Relaxed surfaces of NaLiZnP2O7 (P21/c)

Miller indices refer to the conventional cell with roughly a = 7.2 Å, b = 6.4 Å, c = 15.1 Å, beta = 121.7°. A slab's termination, or an adsorbate's site, needn't be the most stable one. Unless it was free, the lattice is the bulk crystal's, which may come from another functional.

A (11-2) slab (12 Li, 12 Na, 84 O, 24 P and 12 Zn atoms), relaxed in r2SCAN:
144
Lattice="9.5965 0 0 -4.5812 13.6738 0 0 0 28.4055" pbc="T T F"
Na -0.224 6.113 7.684
O -0.506 3.702 7.79
O 2.051 10.51 7.808
Na 2.391 13.176 7.821
O 7.194 6.334 8.022
O 0.164 13.169 8.073
O 1.616 2.339 8.154
O 4.184 9.177 8.422
Li 7.499 3.203 8.617
P 0.602 3.336 8.739
Li 4.522 7.409 8.819
P 3.161 10.165 8.82
O 1.374 4.781 8.876
Zn 0.518 10.068 8.889
O -0.181 8.313 9.049
O 3.81 11.642 9.031
Zn 1.802 0.758 9.098
O 6.879 1.48 9.126
P 6.923 6.05 9.456
O 2.805 6.69 9.484
P -0.17 12.931 9.497
O 3.723 4.326 9.571
O -4.424 13.583 9.625
O -3.35 11.284 9.706
O 6.869 4.54 9.791
P 2.55 5.221 9.897
O -0.342 11.448 9.867
P 5.042 12.089 10.002
O 3.248 0.075 10.07
O 0.158 2.92 10.13
O 5.768 6.784 10.087
O 2.42 9.819 10.156
O -1.294 6.466 10.319
O 1.114 13.344 10.443
P 6.351 1.166 10.498
P -0.73 7.968 10.456
Zn 5.234 4.01 10.685
Li -1.913 10.755 10.731
Zn 2.304 7.949 10.881
Li -0.3 1.265 10.985
O 5.245 2.076 11.017
O -1.807 8.876 10.952
O 2.031 5.129 11.309
O 0.437 7.848 11.447
O 4.468 11.931 11.416
O 7.464 1.012 11.542
Na -0.263 4.668 11.787
Na 5.856 8.048 12.018
Na 2.176 11.567 12.04
Na 3.278 1.253 12.185
O 5.042 4.851 12.438
O 3.447 7.854 12.446
O -2.035 11.741 12.424
O 0.851 0.982 12.516
Li 3.157 4.774 12.828
O 7.283 3.801 12.917
Zn -3.914 11.687 12.912
O 0.189 10.669 12.979
Li 0.229 8.765 13.163
Zn 7.276 1.887 13.281
P -0.914 11.565 13.45
P 6.172 4.706 13.454
O 6.82 6.21 13.487
O 2.774 3.066 13.566
O 5.373 9.877 13.569
O -0.319 13.084 13.584
P 0.435 0.783 13.946
P 2.959 7.614 13.873
O -0.351 5.84 14.002
O -1.378 8.145 14.088
O 2.147 12.718 14.123
O 5.659 1.331 14.218
O 2.823 6.118 14.187
O 1.754 8.405 14.283
O -4.319 12.977 14.318
O 8.833 1.609 14.404
P -1.55 6.666 14.46
P 0.941 13.509 14.533
O 5.708 4.383 14.84
O 4.219 8.039 14.821
O -1.472 11.245 14.837
O 1.661 1.239 14.918
P 2.309 2.743 14.951
P 4.814 9.558 14.956
Zn 1.205 5.562 15.125
Li 3.671 12.357 15.243
O 3.711 10.453 15.426
O 1.198 3.648 15.488
Zn -1.783 9.436 15.493
Li 5.324 2.675 15.577
O -1.966 6.466 15.89
O 3.439 2.597 15.968
O 5.935 9.382 15.981
O 0.453 13.269 15.96
Na 5.204 6.196 16.22
Na 1.724 9.555 16.365
Na -1.956 13.075 16.387
Na -0.852 2.781 16.618
O 1.018 6.436 16.864
O -0.568 9.192 16.99
O 3.463 13.275 16.959
O 6.45 2.32 17.097
O 3.237 5.373 17.388
Li -0.815 6.183 17.421
O -3.889 12.246 17.454
Zn 1.596 13.174 17.524
Zn 3.247 3.438 17.72
Li 5.814 10.367 17.674
P 2.131 6.283 17.908
P 4.63 13.154 17.949
O 2.787 7.779 17.962
O 0.179 0.983 18.086
O 1.48 11.304 18.25
O 2.713 0.665 18.318
O -1.273 4.529 18.276
O 5.233 7.374 18.336
P -1.141 9.034 18.403
P 5.931 2.228 18.509
O 4.242 9.675 18.539
O 1.612 2.909 18.614
O -2.347 9.839 18.699
O 4.759 3.123 18.835
O -1.272 7.54 18.781
O 5.676 0.759 18.921
P 1.559 1.399 18.949
P 4.07 8.192 18.909
O 1.602 5.969 19.279
Zn 6.68 6.691 19.308
O 0.091 9.481 19.374
O 4.081 12.81 19.357
O 7.107 2.668 19.53
Zn 3.382 11.055 19.517
Li 3.959 0.04 19.587
P 0.739 10.958 19.586
P 7.879 4.113 19.666
Li 0.982 4.246 19.788
O -0.284 11.945 19.984
O 6.866 5.109 20.251
O 3.736 7.954 20.333
O 1.288 1.114 20.383
O -0.609 3.747 20.615
Na 1.509 7.947 20.585
O 1.849 10.613 20.598
Na 8.706 1.336 20.722

A (001) slab (4 Li, 4 Na, 28 O, 8 P and 4 Zn atoms), relaxed in r2SCAN:
48
Lattice="6.2432 0 0 0 7.2881 0 0 0 26.7903" pbc="T T F"
O 3.484 1.857 7.303
O 6.082 1.695 7.477
P 4.72 1.483 8.026
Na 1.64 2.827 8.121
Li 3.13 6.222 8.322
O 4.588 0.028 8.615
O 5.948 4.436 8.921
O 3.389 4.468 8.942
Zn 6.128 6.325 8.95
O 1.679 7.046 9.154
O 4.684 2.34 9.509
P 4.646 3.928 9.573
P 1.624 0.028 10.665
O 1.631 1.631 10.786
O 4.698 4.231 11.093
O 0.287 6.781 11.162
O 2.852 6.827 11.412
Na 4.73 1.146 11.687
O 1.522 3.922 11.714
Zn 3.14 4.974 11.957
Li 6.223 5.028 12
P 1.556 2.467 12.187
O 0.322 2.036 12.917
O 2.874 2.16 12.899
O 3.37 5.128 13.892
O 5.922 5.252 13.873
P 4.687 4.821 14.604
Li 0.02 2.26 14.79
Zn 3.103 2.314 14.833
O 4.721 3.366 15.077
Na 1.513 6.142 15.103
O 3.391 0.461 15.378
O 5.956 0.507 15.628
O 1.545 3.057 15.697
O 4.613 5.657 16.004
P 4.619 7.26 16.126
P 1.597 3.36 17.217
O 1.559 4.948 17.281
O 4.564 0.242 17.636
Zn 0.115 0.963 17.84
O 2.854 2.82 17.849
O 0.295 2.852 17.869
O 1.656 7.26 18.176
Li 3.113 1.066 18.469
Na 4.603 4.461 18.67
P 1.523 5.805 18.764
O 0.162 5.593 19.314
O 2.759 5.431 19.487

A (21-2) slab (16 Li, 16 Na, 112 O, 32 P and 16 Zn atoms), relaxed in r2SCAN with the first 76 atoms held:
192
Lattice="12.9993 0 0 0.3835 14.4527 0 0 0 26.699" pbc="T T F"
P 9.428 5.825 11.14
P 3.12 13.001 11.11
Zn 11.698 3.91 11.332
Li 5.45 11.067 11.325
O 10.928 0.596 11.408
O 10.929 5.697 11.424
O 4.64 7.724 11.392
O 4.622 12.817 11.362
P 5.333 1.976 11.476
P 12.025 9.212 11.481
Na 1.7 1.743 11.723
O 0.617 3.961 11.68
Na 4.991 5.341 11.749
O 7.305 11.222 11.746
O 6.078 3.23 11.809
Na 8.392 9.112 11.806
Na 11.683 12.71 11.832
O 12.766 10.492 11.876
P 1.358 5.241 12.074
O 2.453 8.756 12.131
P 8.05 12.476 12.079
O 2.454 13.856 12.147
O 8.761 1.635 12.193
Li 7.933 3.385 12.23
O 8.743 6.729 12.163
Zn 1.685 10.543 12.223
P 10.263 1.451 12.445
P 3.955 8.627 12.415
O 4.621 9.951 12.649
O 4.772 1.25 12.704
O 10.948 2.787 12.727
O 11.464 8.501 12.718
O 2.717 4.733 12.826
Li 11.758 6.592 12.928
O 9.408 12.072 12.892
Zn 5.39 13.778 12.872
O 0.614 6.149 13.001
O 7.308 13.45 12.998
O 6.074 6.396 13.701
O 12.769 13.698 13.698
Zn 7.993 6.069 13.827
O 3.975 7.774 13.807
Li 1.625 13.255 13.771
O 10.283 0.661 13.873
O 2.052 2.607 13.972
O 8.227 4.144 13.995
O 1.919 11.346 13.981
O 8.762 9.896 14.05
P 2.736 3.942 14.254
P 9.428 11.219 14.284
Li 5.066 2.009 14.469
O 4.238 3.759 14.506
Zn 11.698 9.304 14.476
O 4.64 13.118 14.536
P 11.641 0.153 14.625
O 10.928 5.99 14.552
P 5.333 7.37 14.62
O 10.929 11.091 14.568
O 0.617 9.355 14.823
Na 8.008 0.053 14.95
O 6.922 2.163 14.89
Na 1.7 7.137 14.867
Na 4.991 10.735 14.893
O 12.382 1.433 15.019
Na 11.299 3.651 14.976
O 6.078 8.624 14.953
P 7.666 3.418 15.223
P 1.358 10.635 15.218
O 2.071 4.798 15.291
O 8.761 7.029 15.337
O 8.743 12.123 15.307
O 2.453 14.15 15.275
Zn 1.302 1.484 15.367
Li 7.933 8.779 15.374
P 10.263 6.845 15.589
P 3.955 14.021 15.559
O 6.403 10.189 7.44
O 12.87 3.079 7.548
Li 1.49 2.28 7.563
O 10.574 4.276 7.62
O 4.287 11.587 7.554
O 2.047 0.514 7.672
O 8.748 7.822 7.695
O 9.045 13.423 7.733
O 2.431 6.077 7.811
Zn 8.074 9.6 7.898
O 1.323 12.695 8.14
O 10.936 0.076 8.228
O 4.677 2.326 8.248
P 9.446 0.063 8.303
P 11.848 3.894 8.311
Li 5.607 5.448 8.35
O 11.425 9.7 8.289
P 5.531 11.183 8.281
P 3.151 7.215 8.406
O 4.647 7.233 8.371
Na 5.109 14.385 8.399
O 7.402 5.788 8.507
Na 2.571 10.779 8.648
Na 8.748 3.781 8.714
Na 11.577 7.304 8.663
Zn 12.529 12.95 8.699
P 1.858 14.052 8.685
O 12.57 5.208 8.848
O 6.358 12.371 8.76
P 8.137 7.045 8.852
O 8.801 1.199 9.024
O 2.426 3.242 9.001
O 2.454 8.365 9.014
O 9.183 10.701 9.02
Zn 1.382 4.824 9.142
Li 8.126 12.318 9.135
P 3.957 3.168 9.238
P 10.686 10.511 9.279
O 4.523 4.549 9.521
O 0.334 0.111 9.587
O 11.485 3.065 9.632
O 5.1 10.334 9.581
O 11.284 11.905 9.615
Li 11.809 1.245 9.73
O 7.342 8.033 9.746
O 3.11 13.747 9.678
O 9.43 6.664 9.75
Zn 5.472 8.507 9.767
O 6.064 0.997 10.554
O 12.759 8.298 10.556
O 3.973 2.375 10.697
Li 1.522 7.792 10.748
O 10.673 9.745 10.734
Zn 7.897 0.658 10.796
O 1.902 5.917 10.806
O 2.413 11.67 10.846
O 8.621 13.198 10.845
O 8.741 4.511 10.921
O 4.258 0.883 15.778
Zn 5.103 4.736 15.903
O 4.762 6.648 15.854
O 10.97 8.177 15.853
O 11.48 13.93 15.893
O 9.026 3.019 16.002
O 2.71 10.102 15.965
Li 11.86 12.054 15.951
O 6.935 4.397 16.145
O 0.624 11.548 16.143
Zn 7.911 11.34 16.932
O 3.953 13.183 16.949
Li 1.19 4.148 16.969
O 10.273 6.099 17.021
O 6.041 11.814 16.953
O 1.514 2.329 17.067
O 12.665 5.283 17.112
O 2.099 7.942 17.084
O 8.283 9.513 17.118
O 8.476 0.845 17.178
P 2.697 9.335 17.42
P 9.042 2.226 17.461
Zn 11.618 0.57 17.557
Li 5.257 7.528 17.564
O 10.573 2.152 17.698
O 4.198 4.194 17.675
O 4.2 9.146 17.679
O 10.929 11.481 17.685
P 5.245 12.802 17.847
O 0.429 0.186 17.851
O 7.024 7.476 17.939
Na 4.251 1.613 17.985
P 11.524 5.795 18.014
Zn 0.854 6.897 18
Na 1.806 12.543 18.036
Na 10.811 9.068 18.051
O 5.981 14.059 18.192
Na 8.274 5.462 18.3
O 8.736 12.614 18.328
P 10.232 12.632 18.293
Li 7.776 14.399 18.349
P 1.151 1.5 18.388
P 3.553 5.331 18.396
P 7.852 8.663 18.418
O 1.958 10.147 18.41
O 8.323 3.068 18.451
O 2.064 5.318 18.471
O 12.059 7.151 18.559
Zn 5.309 10.246 18.801
O 10.952 13.769 18.888
O 10.952 4.88 19.027
O 4.338 6.424 18.966
O 4.635 12.024 19.004
O 2.425 1.118 19.079
Li 11.509 3.114 19.136
O 9.096 8.259 19.145
O 0.129 2.315 19.151
O 6.98 9.658 19.259

A (110) slab (12 Li, 12 Na, 84 O, 24 P and 12 Zn atoms), relaxed in r2SCAN with the first 72 atoms held:
144
Lattice="9.5965 0 0 3.5422 13.979 0 0 0 29.9829" pbc="T T F"
O 6.313 10.249 11.735
Na 5.273 12.62 11.747
O 2.238 2.63 11.813
O 6.056 5.106 11.898
O 8.773 9.604 11.908
O 12.538 12.059 11.935
O 5.411 2.672 12.123
O 11.901 9.627 12.209
Zn 3.785 1.66 12.473
Li 10.294 8.58 12.479
P 1.042 2.991 12.692
P 7.573 9.964 12.733
P 5.565 4.015 12.847
P 12.097 10.988 12.888
Li 2.845 5.399 13.101
Zn 9.354 12.319 13.107
O 1.238 4.352 13.371
O 7.728 11.307 13.457
O 0.601 1.921 13.645
O 4.366 4.375 13.672
O 7.083 8.873 13.682
Na 7.865 1.359 13.832
O 6.825 3.73 13.844
O 10.901 11.349 13.767
Na 4.731 8.303 13.949
O 3.713 10.683 13.937
O 5.801 0.029 14.083
O 8.008 5.939 14.053
O 4.908 12.922 14.074
O 2.763 6.99 14.151
O 3.593 1.221 14.359
O 10.144 8.202 14.379
Li 1.734 0.729 14.637
Zn 8.282 7.752 14.72
P 7.419 4.816 14.911
P 4.385 11.803 14.919
P 4.692 0.417 15.064
P 11.255 7.403 15.072
Zn 10.392 4.468 15.263
Li 7.343 11.491 15.346
O 8.529 4.018 15.604
O 5.484 10.999 15.624
O 6.314 5.23 15.831
O 10.666 6.281 15.93
O 3.276 12.191 15.9
O 7.711 13.277 15.909
O 5.364 1.537 16.046
Na 4.346 3.917 16.034
O 2.252 8.49 16.138
O 7.773 0.871 16.216
Na 10.808 10.86 16.15
O 1.994 3.347 16.301
O 4.711 7.845 16.311
O 8.476 10.299 16.338
O 1.349 0.913 16.526
O 7.839 7.868 16.612
Li 6.232 6.821 16.882
Zn 12.862 13.88 16.876
P 6.577 1.232 17.095
P 3.512 8.205 17.136
P 1.504 2.256 17.25
P 8.035 9.229 17.291
Li 8.38 3.639 17.504
Zn 5.292 10.56 17.51
O 6.773 2.593 17.774
O 3.666 9.548 17.86
O 6.136 0.161 18.048
O 9.901 2.616 18.075
O 3.022 7.113 18.085
O 2.764 1.971 18.247
O 6.839 9.59 18.17
Na 7.346 13.579 18.235
O 9.491 4.775 7.491
O 6.18 3.83 7.585
O 9.459 7.344 8
Zn 8.005 3.908 8.336
P 5.031 4.356 8.373
P 9.517 5.937 8.49
O 3.798 3.597 8.551
Li 7.709 7.502 8.801
O 5.229 5.707 8.98
O 10.846 5.642 9.377
O 8.283 5.7 9.427
Na 2.666 1.828 9.554
O 6.926 8.915 9.649
O 2.382 7.814 9.693
Na 8.621 10.506 9.746
O 7.511 12.397 9.722
O 5.006 0.775 9.839
O 7.837 2.698 9.762
O 0.443 1.385 9.939
O 4.692 10.148 9.908
P 1.828 6.631 10.492
P 5.79 9.298 10.538
P 8.889 1.993 10.65
Zn 3.16 9.246 10.55
P 8.169 13.462 10.556
Li 6.317 1.783 10.661
Zn 4.845 6.218 10.849
Li 11.327 13.266 11.129
O 2.976 5.865 11.183
O 9.486 12.838 11.227
O 5.11 8.104 11.269
O 8.054 1.074 11.535
O 10.328 6.976 11.46
O 9.418 3.222 11.632
Na 8.507 5.525 11.737
O 7.2 13.865 11.725
Na 10.167 6.694 18.246
O 5.419 12.334 18.258
O 9.256 8.998 18.351
O 10.62 11.146 18.448
O 8.345 5.244 18.523
O 3.967 4.116 18.714
O 6.101 6.355 18.8
O 12.729 13.361 18.756
Li 10.889 12.932 18.854
Zn 4.232 6.002 19.134
P 9.784 10.227 19.333
Li 2.76 10.437 19.322
P 3.287 2.922 19.445
Zn 5.917 2.974 19.433
P 4.45 12.737 19.427
P 7.249 5.588 19.491
O 8.634 10.835 20.044
O 4.385 2.072 20.074
O 4.071 11.445 20.144
Na 0.456 1.714 20.237
O 10.837 9.521 20.221
O 2.151 3.305 20.333
O 6.695 4.406 20.29
O 5.108 13.802 20.261
Na 6.411 10.392 20.429
O 10.391 6.52 20.556
O 7.828 6.578 20.606
O 3.848 6.512 21.003
Li 1.368 4.718 21.182
O 5.279 8.623 21.432
P 9.157 6.283 21.493
P 4.046 7.864 21.609
Zn 10.669 8.312 21.647
O 9.214 4.876 21.983
O 2.897 8.39 22.398
O 9.182 7.445 22.492
